Relaxed point defects in BeSiAs2 (Pna21)

Each is one defect in a periodic cell, named by the atoms that it adds and removes. Nearby atoms may have rearranged, and its site needn't be the most stable one. Unless it was free, the lattice is the bulk crystal's, which may come from another functional.

One interstitial H atom (As32Be16HSi16, atomic moments summing to 0.3 μB), loosely relaxed in HSE06:
65
Lattice="-6.4744 -7.4979 6.1948 6.4744 -7.4979 6.1948 -6.4744 7.4979 6.1948" pbc="T T T"
Si -0.543 -1.041 3.113
As -0.489 -4.62 5.36
As -3.73 0.875 5.368
As -3.789 -2.732 5.472
As -0.555 -1.012 5.48
Si -5.89 -6.602 6.117
Si 0.548 -6.554 6.206
Si -2.681 -4.679 6.193
Si 3.782 -4.675 6.206
Be -5.906 -2.815 6.183
Be 0.565 -2.816 6.199
Be -2.681 -0.92 6.2
Si -5.929 0.937 6.207
Si -2.7 2.819 6.202
Be -5.913 4.681 6.187
As -5.95 -2.864 8.442
As -5.952 4.567 8.449
As -2.739 -8.333 8.459
As 3.742 -8.341 8.455
As -5.775 -6.718 8.486
As 0.485 -2.86 8.454
As -2.756 -0.834 8.452
As 0.571 -6.494 8.573
H -7.126 -5.796 8.559
As -2.648 -4.725 8.565
As 3.755 -4.701 8.587
As -5.903 0.993 8.578
As -2.659 2.762 8.576
Si -3.766 -10.284 9.3
Si 2.714 -10.293 9.295
Si -0.522 -8.446 9.293
Be -3.696 -6.518 9.349
Be 2.689 -6.549 9.312
Be -0.537 -4.68 9.295
Si -3.762 -2.786 9.297
Si -7.006 -0.943 9.304
Si -0.558 -0.933 9.272
Be -3.785 0.957 9.308
Be -7.021 2.788 9.3
Be -7.122 -4.491 9.369
As -10.163 0.87 11.531
As -0.493 -12.132 11.579
As -3.711 -6.621 11.575
As -6.973 -4.615 11.578
As -0.489 -4.625 11.552
As -0.566 -1.018 11.636
As -3.727 0.881 11.566
As -3.795 -10.223 11.672
As -0.55 -8.503 11.663
As -10.273 -2.722 11.674
As -3.787 -2.734 11.668
As -7.023 -1.005 11.673
Be -2.663 -8.425 12.398
Si -5.92 -6.561 12.383
Si -2.677 -4.676 12.4
Be -5.9 -2.808 12.399
Be -9.145 -0.922 12.4
Be -2.676 -0.917 12.393
As -2.726 -8.346 14.651
As -5.948 -2.883 14.656
As -5.905 -6.495 14.756
As -2.657 -4.742 14.767
Si -3.816 -10.246 15.497
Be -3.775 -6.551 15.474
Be -7.014 -4.684 15.496
